Relaxed structures from a DFT study of an adlayer of ScCp on Sc/Si-terminated ScSi(010) (axes c < a < b)

They can include metastable forms and reference structures, such as a clean host or a free molecule. Learned potentials proposed many of the starting structures, and made any amorphous part.

A slab (C5H5Sc33Si32), relaxed in rev-vdW-DF2 with the first 32 atoms held:
75
Lattice="10.8048 0 0 -0.896 10.7675 0 0 0 27.5" pbc="T T F"
Sc 0.619 0.673 6
Sc 6.022 0.673 6
Sc 3.096 3.365 6
Sc 8.499 3.365 6
Sc 0.171 6.057 6
Sc 5.574 6.057 6
Sc 2.648 8.749 6
Sc 8.051 8.749 6
Si 3.321 0.673 6.562
Si 8.723 0.673 6.562
Si 0.395 3.365 6.562
Si 5.798 3.365 6.562
Si 2.873 6.057 6.562
Si 8.275 6.057 6.562
Si -0.053 8.749 6.562
Si 5.35 8.749 6.562
Si 4.559 2.019 8.182
Si 9.961 2.019 8.182
Si 1.634 4.711 8.182
Si 7.036 4.711 8.182
Si 4.111 7.403 8.182
Si 9.514 7.403 8.182
Si 1.186 10.095 8.182
Si 6.588 10.095 8.182
Sc 1.858 2.019 8.744
Sc 7.26 2.019 8.744
Sc 4.335 4.711 8.744
Sc 9.738 4.711 8.744
Sc 1.41 7.403 8.744
Sc 6.812 7.403 8.744
Sc 3.887 10.095 8.744
Sc 9.289 10.095 8.744
Sc 4.569 2.025 10.935
Sc 9.965 2.017 10.944
Sc 1.629 4.712 10.944
Sc 7.031 4.716 10.93
Sc 4.111 7.403 10.933
Sc 9.509 7.393 10.935
Sc 1.191 10.091 10.932
Sc 6.588 10.1 10.944
Si 1.872 2.02 11.491
Si 7.259 2.022 11.505
Si 4.328 4.708 11.493
Si 9.734 4.713 11.505
Si 1.403 7.401 11.503
Si 6.815 7.41 11.493
Si 3.889 10.101 11.503
Si 9.29 10.081 11.492
Si 0.631 0.663 13.082
Si 2.664 8.734 13.121
Si 6.015 0.675 13.167
Si 3.102 3.364 13.164
Si 8.491 3.373 13.151
Si 0.168 6.064 13.167
Si 5.573 6.058 13.153
Si 8.053 8.744 13.164
Sc 3.288 0.662 13.645
Sc 8.748 0.687 13.628
Sc 0.384 3.34 13.627
Sc 5.796 3.37 13.579
Sc 2.873 6.052 13.578
Sc 8.27 6.058 13.58
Sc 5.355 8.748 13.578
Sc -0.045 8.783 13.647
H 2.797 10.409 15.641
Sc 0.541 0.753 15.676
H 0.988 8.466 15.663
C 0.822 9.449 16.144
C 1.809 10.512 16.131
C 2.43 0.594 17.247
C -0.03 9.675 17.269
H 2.99 1.489 17.511
H 9.927 9.054 17.554
C 1.304 0.078 17.934
H 0.828 0.531 18.803

A slab (C5H5Sc33Si32), relaxed in rev-vdW-DF2 with the first 32 atoms held:
75
Lattice="10.8048 0 0 -0.896 10.7675 0 0 0 27.5" pbc="T T F"
Sc 0.619 0.673 6
Sc 6.022 0.673 6
Sc 3.096 3.365 6
Sc 8.499 3.365 6
Sc 0.171 6.057 6
Sc 5.574 6.057 6
Sc 2.648 8.749 6
Sc 8.051 8.749 6
Si 3.321 0.673 6.562
Si 8.723 0.673 6.562
Si 0.395 3.365 6.562
Si 5.798 3.365 6.562
Si 2.873 6.057 6.562
Si 8.275 6.057 6.562
Si -0.053 8.749 6.562
Si 5.35 8.749 6.562
Si 4.559 2.019 8.182
Si 9.961 2.019 8.182
Si 1.634 4.711 8.182
Si 7.036 4.711 8.182
Si 4.111 7.403 8.182
Si 9.514 7.403 8.182
Si 1.186 10.095 8.182
Si 6.588 10.095 8.182
Sc 1.858 2.019 8.744
Sc 7.26 2.019 8.744
Sc 4.335 4.711 8.744
Sc 9.738 4.711 8.744
Sc 1.41 7.403 8.744
Sc 6.812 7.403 8.744
Sc 3.887 10.095 8.744
Sc 9.289 10.095 8.744
Sc 4.561 2.014 10.944
Sc 9.957 2.023 10.932
Sc 1.639 4.721 10.935
Sc 7.037 4.711 10.934
Sc 4.117 7.398 10.93
Sc 9.518 7.402 10.944
Sc 1.183 10.097 10.944
Sc 6.578 10.089 10.935
Si 1.858 2.033 11.491
Si 7.259 2.013 11.503
Si 4.333 4.704 11.493
Si 9.745 4.713 11.503
Si 1.414 7.401 11.504
Si 6.819 7.406 11.493
Si 3.889 10.091 11.505
Si 9.276 10.094 11.491
Si 0.609 0.683 13.082
Si 8.483 3.379 13.122
Si 6.029 0.671 13.168
Si 3.095 3.37 13.164
Si 0.174 6.05 13.167
Si 5.575 6.056 13.153
Si 2.657 8.741 13.151
Si 8.046 8.75 13.164
Sc 3.297 0.659 13.627
Sc 8.756 0.684 13.646
Sc 0.388 3.331 13.646
Sc 5.793 3.366 13.578
Sc 2.877 6.056 13.58
Sc 8.274 6.061 13.578
Sc 5.352 8.744 13.58
Sc -0.041 8.774 13.628
Sc 0.703 0.595 15.675
H 8.356 1.692 15.656
H 10.154 3.646 15.655
C 9.347 1.599 16.141
C 10.329 2.667 16.14
C 9.634 0.757 17.259
C 0.387 2.45 17.259
H 1.234 3.077 17.533
H 8.185 10.629 17.533
C -0.041 1.281 17.934
H 0.445 0.836 18.801

A slab (C5H5Sc33Si32, net moment 1.1 μB), relaxed in rev-vdW-DF2 with the first 32 atoms held:
75
Lattice="10.8048 0 0 -0.896 10.7675 0 0 0 27.5" pbc="T T F"
Sc 0.619 0.673 6
Sc 6.022 0.673 6
Sc 3.096 3.365 6
Sc 8.499 3.365 6
Sc 0.171 6.057 6
Sc 5.574 6.057 6
Sc 2.648 8.749 6
Sc 8.051 8.749 6
Si 3.321 0.673 6.562
Si 8.723 0.673 6.562
Si 0.395 3.365 6.562
Si 5.798 3.365 6.562
Si 2.873 6.057 6.562
Si 8.275 6.057 6.562
Si -0.053 8.749 6.562
Si 5.35 8.749 6.562
Si 4.559 2.019 8.182
Si 9.961 2.019 8.182
Si 1.634 4.711 8.182
Si 7.036 4.711 8.182
Si 4.111 7.403 8.182
Si 9.514 7.403 8.182
Si 1.186 10.095 8.182
Si 6.588 10.095 8.182
Sc 1.858 2.019 8.744
Sc 7.26 2.019 8.744
Sc 4.335 4.711 8.744
Sc 9.738 4.711 8.744
Sc 1.41 7.403 8.744
Sc 6.812 7.403 8.744
Sc 3.887 10.095 8.744
Sc 9.289 10.095 8.744
Sc 4.559 2.014 10.943
Sc 9.957 2.023 10.933
Sc 1.634 4.715 10.941
Sc 7.035 4.708 10.934
Sc 4.111 7.398 10.933
Sc 9.515 7.403 10.94
Sc 1.187 10.093 10.941
Sc 6.581 10.09 10.938
Si 1.86 2.025 11.483
Si 7.256 2.013 11.511
Si 4.333 4.704 11.492
Si 9.737 4.713 11.508
Si 1.408 7.401 11.509
Si 6.817 7.404 11.492
Si 3.889 10.092 11.506
Si 9.282 10.094 11.484
Si 0.612 0.674 13.094
Si 2.655 8.74 13.15
Si 8.049 8.742 13.146
Si 6.021 0.669 13.169
Si 3.098 3.363 13.158
Si 8.494 3.367 13.151
Si 0.17 6.06 13.169
Si 5.573 6.053 13.152
Sc 3.284 0.656 13.623
Sc 8.76 0.679 13.631
Sc 0.395 3.333 13.627
Sc 5.788 3.367 13.581
Sc 2.877 6.047 13.585
Sc 8.27 6.058 13.575
Sc 5.352 8.74 13.577
Sc -0.039 8.791 13.631
Sc 0.53 0.775 15.706
H 7.99 0.511 15.787
C 8.947 0.508 16.341
H 8.53 9.088 16.45
C 8.72 10.099 16.803
H 9.119 2.647 16.99
C 9.447 1.615 17.093
C 9.644 10.487 17.799
C 10.432 1.129 17.982
H -0.483 9.822 18.331
H 0.211 1.731 18.676

A slab (C5H5Sc33Si32), relaxed in rev-vdW-DF2 with the first 32 atoms held:
75
Lattice="10.8048 0 0 -0.896 10.7675 0 0 0 27.5" pbc="T T F"
Sc 0.619 0.673 6
Sc 6.022 0.673 6
Sc 3.096 3.365 6
Sc 8.499 3.365 6
Sc 0.171 6.057 6
Sc 5.574 6.057 6
Sc 2.648 8.749 6
Sc 8.051 8.749 6
Si 3.321 0.673 6.562
Si 8.723 0.673 6.562
Si 0.395 3.365 6.562
Si 5.798 3.365 6.562
Si 2.873 6.057 6.562
Si 8.275 6.057 6.562
Si -0.053 8.749 6.562
Si 5.35 8.749 6.562
Si 4.559 2.019 8.182
Si 9.961 2.019 8.182
Si 1.634 4.711 8.182
Si 7.036 4.711 8.182
Si 4.111 7.403 8.182
Si 9.514 7.403 8.182
Si 1.186 10.095 8.182
Si 6.588 10.095 8.182
Sc 1.858 2.019 8.744
Sc 7.26 2.019 8.744
Sc 4.335 4.711 8.744
Sc 9.738 4.711 8.744
Sc 1.41 7.403 8.744
Sc 6.812 7.403 8.744
Sc 3.887 10.095 8.744
Sc 9.289 10.095 8.744
Sc 4.558 2.024 10.944
Sc 9.966 2.014 10.932
Sc 1.643 4.716 10.935
Sc 7.039 4.708 10.944
Sc 4.106 7.407 10.93
Sc 9.508 7.403 10.944
Sc 1.186 10.095 10.933
Sc 6.583 10.084 10.935
Si 1.859 2.026 11.503
Si 7.26 2.005 11.491
Si 4.333 4.714 11.505
Si 9.751 4.711 11.491
Si 1.403 7.399 11.493
Si 6.808 7.404 11.505
Si 3.89 10.102 11.493
Si 9.283 10.092 11.503
Si 0.636 0.658 13.121
Si 8.509 3.354 13.082
Si 6.023 0.668 13.164
Si 3.088 3.367 13.167
Si 0.176 6.055 13.164
Si 5.565 6.064 13.151
Si 2.648 8.749 13.153
Si 8.048 8.755 13.167
Sc 3.325 0.672 13.578
Sc 8.731 0.705 13.645
Sc 0.361 3.353 13.648
Sc 5.821 3.378 13.627
Sc 8.263 6.03 13.628
Sc 2.87 6.061 13.58
Sc -0.052 8.744 13.578
Sc 5.345 8.75 13.579
H 9.789 0.389 15.635
H 0.766 2.354 15.662
Sc 8.414 3.435 15.676
C 9.6 1.364 16.125
C 10.576 2.438 16.14
C 8.732 1.562 17.243
C 10.28 3.265 17.268
H 7.888 0.928 17.507
H 0.022 4.16 17.555
C 9.151 2.726 17.933
H 8.66 3.159 18.803

A slab (C5H5Sc33Si32, net moment 1.2 μB), relaxed in rev-vdW-DF2 with the first 32 atoms held:
75
Lattice="10.8048 0 0 -0.896 10.7675 0 0 0 27.5" pbc="T T F"
Sc 0.619 0.673 6
Sc 6.022 0.673 6
Sc 3.096 3.365 6
Sc 8.499 3.365 6
Sc 0.171 6.057 6
Sc 5.574 6.057 6
Sc 2.648 8.749 6
Sc 8.051 8.749 6
Si 3.321 0.673 6.562
Si 8.723 0.673 6.562
Si 0.395 3.365 6.562
Si 5.798 3.365 6.562
Si 2.873 6.057 6.562
Si 8.275 6.057 6.562
Si -0.053 8.749 6.562
Si 5.35 8.749 6.562
Si 4.559 2.019 8.182
Si 9.961 2.019 8.182
Si 1.634 4.711 8.182
Si 7.036 4.711 8.182
Si 4.111 7.403 8.182
Si 9.514 7.403 8.182
Si 1.186 10.095 8.182
Si 6.588 10.095 8.182
Sc 1.858 2.019 8.744
Sc 7.26 2.019 8.744
Sc 4.335 4.711 8.744
Sc 9.738 4.711 8.744
Sc 1.41 7.403 8.744
Sc 6.812 7.403 8.744
Sc 3.887 10.095 8.744
Sc 9.289 10.095 8.744
Sc 4.558 2.017 10.934
Sc 9.959 2.011 10.938
Sc 1.639 4.706 10.933
Sc 7.037 4.713 10.941
Sc 4.116 7.404 10.941
Sc 9.512 7.403 10.941
Sc 1.181 10.094 10.943
Sc 6.584 10.095 10.933
Si 1.853 2.014 11.511
Si 7.263 2.023 11.493
Si 4.338 4.711 11.508
Si 9.739 4.703 11.484
Si 1.416 7.405 11.484
Si 6.811 7.4 11.509
Si 3.881 10.092 11.492
Si 9.288 10.096 11.506
Si 8.494 3.363 13.147
Si 0.174 6.049 13.095
Si 8.043 8.755 13.15
Si 0.617 0.671 13.168
Si 6.019 0.672 13.152
Si 3.101 3.36 13.151
Si 5.578 6.056 13.169
Si 2.647 8.749 13.158
Sc 3.324 0.664 13.58
Sc 8.716 0.674 13.577
Sc 0.4 3.401 13.631
Sc 5.801 3.36 13.575
Sc 2.841 6.054 13.626
Sc 8.316 6.074 13.631
Sc -0.066 8.71 13.623
Sc 5.341 8.752 13.585
Sc 0.276 5.965 15.708
H 0.429 2.611 15.788
C 0.301 3.559 16.341
H 8.875 3.765 16.444
C 9.855 4.077 16.801
H 2.401 3.995 16.995
C 1.337 4.195 17.094
C 10.123 5.044 17.796
C 0.73 5.111 17.982
H 9.378 5.633 18.326
H 1.252 5.765 18.678

A slab (C10H10Sc34Si32), relaxed in rev-vdW-DF2 with the first 32 atoms held:
86
Lattice="10.8048 0 0 -0.896 10.7675 0 0 0 27.5" pbc="T T F"
Sc 0.619 0.673 6
Sc 6.022 0.673 6
Sc 3.096 3.365 6
Sc 8.499 3.365 6
Sc 0.171 6.057 6
Sc 5.574 6.057 6
Sc 2.648 8.749 6
Sc 8.051 8.749 6
Si 3.321 0.673 6.562
Si 8.723 0.673 6.562
Si 0.395 3.365 6.562
Si 5.798 3.365 6.562
Si 2.873 6.057 6.562
Si 8.275 6.057 6.562
Si -0.053 8.749 6.562
Si 5.35 8.749 6.562
Si 4.559 2.019 8.182
Si 9.961 2.019 8.182
Si 1.634 4.711 8.182
Si 7.036 4.711 8.182
Si 4.111 7.403 8.182
Si 9.514 7.403 8.182
Si 1.186 10.095 8.182
Si 6.588 10.095 8.182
Sc 1.858 2.019 8.744
Sc 7.26 2.019 8.744
Sc 4.335 4.711 8.744
Sc 9.738 4.711 8.744
Sc 1.41 7.403 8.744
Sc 6.812 7.403 8.744
Sc 3.887 10.095 8.744
Sc 9.289 10.095 8.744
Sc 4.559 2.019 10.936
Sc 9.961 2.019 10.936
Sc 1.626 4.702 10.947
Sc 7.037 4.711 10.936
Sc 4.111 7.403 10.933
Sc 9.514 7.403 10.936
Sc 1.186 10.095 10.936
Sc 6.597 10.104 10.947
Si 1.866 2.02 11.504
Si 7.253 2.018 11.504
Si 4.326 4.695 11.487
Si 9.738 4.719 11.504
Si 1.395 7.393 11.487
Si 6.828 7.413 11.486
Si 3.897 10.111 11.486
Si 9.29 10.087 11.504
Si 0.608 0.683 13.133
Si 8.51 3.355 13.133
Si 5.586 6.046 13.067
Si 2.637 8.761 13.067
Si 6.021 0.686 13.179
Si 3.097 3.353 13.179
Si 0.159 6.057 13.179
Si 8.065 8.749 13.179
Sc 3.317 0.642 13.645
Sc 8.723 0.673 13.587
Sc 0.396 3.366 13.587
Sc 5.802 3.397 13.646
Sc 2.899 6.088 13.628
Sc 8.243 6.05 13.646
Sc 5.324 8.719 13.626
Sc -0.019 8.756 13.648
H 2.306 0.914 15.688
H 6.795 3.125 15.705
H 8.596 5.087 15.711
Sc 5.427 6.193 15.666
Sc 2.802 8.62 15.666
H -0.371 9.702 15.729
C 6.626 4.105 16.189
C 7.605 5.17 16.192
C 0.625 9.635 16.203
C 1.595 10.708 16.179
C 5.739 4.337 17.282
C 7.295 6.03 17.287
C 0.952 8.789 17.304
C 2.494 10.495 17.265
H 4.243 0.357 17.512
H 4.884 3.718 17.545
H 7.84 6.933 17.556
H 0.418 7.885 17.589
C 6.15 5.519 17.945
C 2.1 9.317 17.945
H 5.647 5.979 18.794
H 2.616 8.871 18.794

A slab (C10H10Sc34Si32), relaxed in rev-vdW-DF2 with the first 32 atoms held:
86
Lattice="10.8048 0 0 -0.896 10.7675 0 0 0 27.5" pbc="T T F"
Sc 0.619 0.673 6
Sc 6.022 0.673 6
Sc 3.096 3.365 6
Sc 8.499 3.365 6
Sc 0.171 6.057 6
Sc 5.574 6.057 6
Sc 2.648 8.749 6
Sc 8.051 8.749 6
Si 3.321 0.673 6.562
Si 8.723 0.673 6.562
Si 0.395 3.365 6.562
Si 5.798 3.365 6.562
Si 2.873 6.057 6.562
Si 8.275 6.057 6.562
Si -0.053 8.749 6.562
Si 5.35 8.749 6.562
Si 4.559 2.019 8.182
Si 9.961 2.019 8.182
Si 1.634 4.711 8.182
Si 7.036 4.711 8.182
Si 4.111 7.403 8.182
Si 9.514 7.403 8.182
Si 1.186 10.095 8.182
Si 6.588 10.095 8.182
Sc 1.858 2.019 8.744
Sc 7.26 2.019 8.744
Sc 4.335 4.711 8.744
Sc 9.738 4.711 8.744
Sc 1.41 7.403 8.744
Sc 6.812 7.403 8.744
Sc 3.887 10.095 8.744
Sc 9.289 10.095 8.744
Sc 4.559 2.019 10.936
Sc 9.961 2.019 10.936
Sc 1.625 4.702 10.947
Sc 7.037 4.71 10.936
Sc 4.111 7.403 10.933
Sc 9.514 7.403 10.936
Sc 1.186 10.095 10.936
Sc 6.597 10.103 10.947
Si 1.866 2.02 11.504
Si 7.252 2.018 11.504
Si 4.326 4.695 11.486
Si 9.737 4.719 11.504
Si 1.395 7.393 11.487
Si 6.828 7.413 11.487
Si 3.896 10.111 11.486
Si 9.29 10.086 11.504
Si 0.609 0.683 13.133
Si 8.51 3.355 13.133
Si 5.586 6.045 13.067
Si 2.637 8.76 13.067
Si 6.021 0.685 13.179
Si 3.097 3.353 13.179
Si 0.158 6.057 13.179
Si 8.064 8.749 13.179
Sc 3.317 0.641 13.645
Sc 8.723 0.673 13.587
Sc 0.396 3.365 13.587
Sc 5.801 3.397 13.645
Sc 8.242 6.05 13.647
Sc 2.899 6.086 13.627
Sc 5.323 8.719 13.627
Sc -0.02 8.756 13.647
H 2.331 0.918 15.705
H 6.79 3.121 15.703
H 8.592 5.082 15.713
Sc 5.424 6.19 15.666
Sc 2.798 8.615 15.666
H -0.368 9.727 15.712
C 6.62 4.1 16.187
C 7.6 5.164 16.194
C 0.623 9.643 16.193
C 1.604 10.705 16.188
C 5.731 4.332 17.279
C 7.289 6.023 17.29
C 0.931 8.783 17.288
C 2.491 10.472 17.28
H 4.244 0.323 17.542
H 4.875 3.712 17.539
H 7.835 6.925 17.561
H 0.385 7.881 17.559
C 6.142 5.512 17.945
C 2.079 9.292 17.945
H 5.638 5.971 18.794
H 2.581 8.831 18.794

A slab (C10H10Sc34Si32), relaxed in rev-vdW-DF2 with the first 32 atoms held:
86
Lattice="10.8048 0 0 -0.896 10.7675 0 0 0 27.5" pbc="T T F"
Sc 0.619 0.673 6
Sc 6.022 0.673 6
Sc 3.096 3.365 6
Sc 8.499 3.365 6
Sc 0.171 6.057 6
Sc 5.574 6.057 6
Sc 2.648 8.749 6
Sc 8.051 8.749 6
Si 3.321 0.673 6.562
Si 8.723 0.673 6.562
Si 0.395 3.365 6.562
Si 5.798 3.365 6.562
Si 2.873 6.057 6.562
Si 8.275 6.057 6.562
Si -0.053 8.749 6.562
Si 5.35 8.749 6.562
Si 4.559 2.019 8.182
Si 9.961 2.019 8.182
Si 1.634 4.711 8.182
Si 7.036 4.711 8.182
Si 4.111 7.403 8.182
Si 9.514 7.403 8.182
Si 1.186 10.095 8.182
Si 6.588 10.095 8.182
Sc 1.858 2.019 8.744
Sc 7.26 2.019 8.744
Sc 4.335 4.711 8.744
Sc 9.738 4.711 8.744
Sc 1.41 7.403 8.744
Sc 6.812 7.403 8.744
Sc 3.887 10.095 8.744
Sc 9.289 10.095 8.744
Sc 4.559 2.019 10.936
Sc 9.97 2.029 10.947
Sc 1.635 4.711 10.935
Sc 7.037 4.712 10.935
Sc 4.104 7.393 10.947
Sc 9.514 7.403 10.936
Sc 1.187 10.095 10.936
Sc 6.589 10.095 10.933
Si 1.859 2.011 11.504
Si 7.27 2.036 11.486
Si 4.343 4.711 11.504
Si 9.73 4.711 11.504
Si 1.41 7.411 11.504
Si 6.804 7.387 11.487
Si 3.873 10.084 11.487
Si 9.306 10.106 11.486
Si 6.011 0.684 13.066
Si 3.086 3.374 13.134
Si 0.183 6.047 13.133
Si 8.064 8.738 13.067
Si 0.633 0.674 13.179
Si 8.498 3.379 13.179
Si 5.575 6.044 13.179
Si 2.637 8.748 13.178
Sc 8.698 0.645 13.625
Sc 3.354 0.679 13.647
Sc 5.794 3.333 13.645
Sc 0.395 3.366 13.587
Sc 2.874 6.056 13.587
Sc 8.279 6.09 13.647
Sc -0.084 8.743 13.646
Sc 5.377 8.778 13.627
Sc 6.178 0.544 15.665
H 3.007 1.638 15.722
H 4.8 3.608 15.698
H 9.269 5.82 15.708
H 0.269 7.779 15.709
Sc 7.905 8.888 15.665
C 4.001 1.563 16.2
C 4.976 2.63 16.185
C 9.102 6.801 16.19
C 10.083 7.864 16.191
C 4.32 0.708 17.295
C 5.87 2.406 17.274
C 8.217 7.036 17.284
C 9.775 8.727 17.284
H 6.724 3.031 17.53
H 7.361 6.418 17.55
H -0.484 9.631 17.55
H 2.885 10.57 17.57
C 5.468 1.225 17.944
C 8.629 8.22 17.944
H 5.977 0.771 18.793
H 8.128 8.681 18.793

A slab (C10H10Sc34Si32), relaxed in rev-vdW-DF2 with the first 32 atoms held:
86
Lattice="10.8048 0 0 -0.896 10.7675 0 0 0 27.5" pbc="T T F"
Sc 0.619 0.673 6
Sc 6.022 0.673 6
Sc 3.096 3.365 6
Sc 8.499 3.365 6
Sc 0.171 6.057 6
Sc 5.574 6.057 6
Sc 2.648 8.749 6
Sc 8.051 8.749 6
Si 3.321 0.673 6.562
Si 8.723 0.673 6.562
Si 0.395 3.365 6.562
Si 5.798 3.365 6.562
Si 2.873 6.057 6.562
Si 8.275 6.057 6.562
Si -0.053 8.749 6.562
Si 5.35 8.749 6.562
Si 4.559 2.019 8.182
Si 9.961 2.019 8.182
Si 1.634 4.711 8.182
Si 7.036 4.711 8.182
Si 4.111 7.403 8.182
Si 9.514 7.403 8.182
Si 1.186 10.095 8.182
Si 6.588 10.095 8.182
Sc 1.858 2.019 8.744
Sc 7.26 2.019 8.744
Sc 4.335 4.711 8.744
Sc 9.738 4.711 8.744
Sc 1.41 7.403 8.744
Sc 6.812 7.403 8.744
Sc 3.887 10.095 8.744
Sc 9.289 10.095 8.744
Sc 4.558 2.017 10.936
Sc 9.96 2.018 10.936
Sc 1.624 4.7 10.947
Sc 7.035 4.709 10.936
Sc 4.109 7.401 10.933
Sc 9.512 7.401 10.936
Sc 1.184 10.093 10.936
Sc 6.594 10.102 10.947
Si 1.864 2.017 11.504
Si 7.251 2.017 11.504
Si 4.325 4.693 11.486
Si 9.736 4.717 11.504
Si 1.393 7.39 11.485
Si 6.825 7.412 11.487
Si 3.894 10.109 11.488
Si 9.287 10.085 11.504
Si 0.607 0.681 13.133
Si 8.508 3.353 13.133
Si 5.584 6.044 13.067
Si 2.634 8.757 13.067
Si 6.018 0.684 13.179
Si 3.096 3.349 13.179
Si 0.157 6.054 13.179
Si 8.06 8.747 13.179
Sc 3.313 0.637 13.649
Sc 8.72 0.671 13.587
Sc 0.394 3.363 13.587
Sc 5.8 3.396 13.646
Sc 8.241 6.048 13.646
Sc 2.898 6.082 13.625
Sc 5.319 8.717 13.629
Sc -0.024 8.752 13.643
H 2.317 0.893 15.728
H 6.786 3.119 15.709
H 8.591 5.077 15.707
Sc 5.422 6.187 15.666
Sc 2.781 8.598 15.666
H -0.394 9.712 15.688
C 6.62 4.1 16.19
C 7.6 5.163 16.19
C 0.593 9.613 16.176
C 1.574 10.675 16.205
C 5.735 4.336 17.284
C 7.294 6.026 17.284
C 0.884 8.735 17.262
C 2.444 10.423 17.306
H 0.333 7.828 17.507
H 4.192 0.269 17.594
H 4.88 3.718 17.551
H 7.841 6.929 17.55
C 6.149 5.518 17.945
C 2.021 9.232 17.945
H 5.649 5.98 18.794
H 2.509 8.757 18.794

A slab (C15H15Sc35Si32, net moment 0.9 μB), relaxed in rev-vdW-DF2 with the first 32 atoms held:
97
Lattice="10.8048 0 0 -0.896 10.7675 0 0 0 27.5" pbc="T T F"
Sc 0.619 0.673 6
Sc 6.022 0.673 6
Sc 3.096 3.365 6
Sc 8.499 3.365 6
Sc 0.171 6.057 6
Sc 5.574 6.057 6
Sc 2.648 8.749 6
Sc 8.051 8.749 6
Si 3.321 0.673 6.562
Si 8.723 0.673 6.562
Si 0.395 3.365 6.562
Si 5.798 3.365 6.562
Si 2.873 6.057 6.562
Si 8.275 6.057 6.562
Si -0.053 8.749 6.562
Si 5.35 8.749 6.562
Si 4.559 2.019 8.182
Si 9.961 2.019 8.182
Si 1.634 4.711 8.182
Si 7.036 4.711 8.182
Si 4.111 7.403 8.182
Si 9.514 7.403 8.182
Si 1.186 10.095 8.182
Si 6.588 10.095 8.182
Sc 1.858 2.019 8.744
Sc 7.26 2.019 8.744
Sc 4.335 4.711 8.744
Sc 9.738 4.711 8.744
Sc 1.41 7.403 8.744
Sc 6.812 7.403 8.744
Sc 3.887 10.095 8.744
Sc 9.289 10.095 8.744
Sc 4.56 2.016 10.934
Sc 9.966 2.019 10.946
Sc 1.628 4.691 10.938
Sc 7.042 4.71 10.94
Sc 4.114 7.404 10.915
Sc 9.504 7.403 10.945
Sc 1.182 10.101 10.926
Sc 6.599 10.104 10.948
Si 1.868 2.015 11.52
Si 7.261 2.024 11.51
Si 4.335 4.686 11.475
Si 9.744 4.72 11.53
Si 1.384 7.388 11.466
Si 6.818 7.415 11.497
Si 3.899 10.114 11.479
Si 9.293 10.096 11.506
Si 2.641 8.775 13.024
Si 8.506 3.359 13.146
Si 5.579 6.043 13.072
Si 0.613 0.677 13.153
Si 6.021 0.684 13.18
Si 3.114 3.352 13.182
Si 0.14 6.06 13.205
Si 8.063 8.755 13.172
Sc 3.315 0.633 13.646
Sc 8.721 0.675 13.593
Sc 5.808 3.392 13.647
Sc 2.874 6.098 13.555
Sc -0.023 8.73 13.64
Sc 5.317 8.715 13.636
Sc 0.422 3.39 13.655
Sc 8.24 6.074 13.681
Sc 2.719 8.428 15.64
H 1.021 2.532 15.68
H 6.863 3.233 15.745
Sc 5.143 6.09 15.66
H -0.528 9.452 15.744
H 8.401 5.463 15.806
Sc 0.785 5.856 15.835
H 2.197 0.626 15.851
C 6.577 4.174 16.247
C 7.385 5.372 16.243
C 0.465 9.342 16.218
C 0.802 3.412 16.312
H 9.368 3.507 16.315
C 1.424 10.409 16.322
C 10.315 3.853 16.724
H 2.84 3.881 17.108
C 1.766 4.024 17.171
C 0.772 8.384 17.241
C 5.661 4.279 17.334
C 6.941 6.187 17.325
C 2.294 10.102 17.412
H 4.928 3.525 17.615
H 7.344 7.165 17.585
H 0.116 7.571 17.568
H 3.136 10.71 17.74
C -0.318 4.767 17.792
C 5.875 5.516 17.983
C 1.896 8.867 17.968
C 1.075 4.851 18.082
H 9.682 5.275 18.322
H 5.309 5.899 18.83
H 2.384 8.354 18.795
H 1.53 5.465 18.858

A slab (C15H15Sc35Si32, net moment 0.9 μB), relaxed in rev-vdW-DF2 with the first 32 atoms held:
97
Lattice="10.8048 0 0 -0.896 10.7675 0 0 0 27.5" pbc="T T F"
Sc 0.619 0.673 6
Sc 6.022 0.673 6
Sc 3.096 3.365 6
Sc 8.499 3.365 6
Sc 0.171 6.057 6
Sc 5.574 6.057 6
Sc 2.648 8.749 6
Sc 8.051 8.749 6
Si 3.321 0.673 6.562
Si 8.723 0.673 6.562
Si 0.395 3.365 6.562
Si 5.798 3.365 6.562
Si 2.873 6.057 6.562
Si 8.275 6.057 6.562
Si -0.053 8.749 6.562
Si 5.35 8.749 6.562
Si 4.559 2.019 8.182
Si 9.961 2.019 8.182
Si 1.634 4.711 8.182
Si 7.036 4.711 8.182
Si 4.111 7.403 8.182
Si 9.514 7.403 8.182
Si 1.186 10.095 8.182
Si 6.588 10.095 8.182
Sc 1.858 2.019 8.744
Sc 7.26 2.019 8.744
Sc 4.335 4.711 8.744
Sc 9.738 4.711 8.744
Sc 1.41 7.403 8.744
Sc 6.812 7.403 8.744
Sc 3.887 10.095 8.744
Sc 9.289 10.095 8.744
Sc 4.56 2.016 10.934
Sc 9.966 2.02 10.946
Sc 1.628 4.692 10.938
Sc 7.041 4.711 10.94
Sc 4.113 7.404 10.915
Sc 9.503 7.403 10.945
Sc 1.182 10.102 10.926
Sc 6.599 10.104 10.948
Si 1.867 2.016 11.52
Si 7.26 2.024 11.51
Si 4.334 4.686 11.475
Si 9.744 4.72 11.53
Si 1.383 7.389 11.465
Si 6.818 7.415 11.497
Si 3.899 10.115 11.479
Si 9.293 10.096 11.506
Si 2.64 8.776 13.023
Si 8.506 3.36 13.145
Si 5.578 6.043 13.072
Si 0.612 0.679 13.154
Si 6.02 0.684 13.18
Si 3.113 3.353 13.182
Si 0.139 6.061 13.204
Si 8.062 8.755 13.173
Sc 3.314 0.633 13.647
Sc 8.721 0.675 13.593
Sc 5.807 3.392 13.647
Sc 2.872 6.099 13.555
Sc -0.024 8.73 13.64
Sc 5.317 8.714 13.636
Sc 0.421 3.393 13.658
Sc 8.24 6.075 13.682
Sc 2.721 8.431 15.639
H 1.036 2.549 15.689
H 6.86 3.226 15.732
Sc 5.139 6.087 15.659
H -0.528 9.445 15.748
H 2.187 0.627 15.832
H 8.397 5.457 15.805
Sc 0.782 5.868 15.836
C 6.572 4.166 16.235
C 7.38 5.364 16.239
C 0.468 9.342 16.217
C 0.806 3.426 16.321
H 9.373 3.509 16.309
C 1.424 10.414 16.308
C 10.314 3.862 16.721
H 2.836 3.908 17.134
C 1.761 4.046 17.185
C 0.783 8.393 17.246
C 5.656 4.265 17.323
C 6.935 6.173 17.326
C 2.299 10.119 17.397
H 4.924 3.508 17.599
H 7.338 7.149 17.591
H 0.133 7.579 17.584
H 3.14 10.732 17.717
C -0.331 4.781 17.788
C 5.87 5.498 17.979
C 1.908 8.887 17.965
C 1.059 4.872 18.088
H 9.662 5.288 18.309
H 5.304 5.875 18.829
H 2.402 8.383 18.794
H 1.504 5.49 18.867
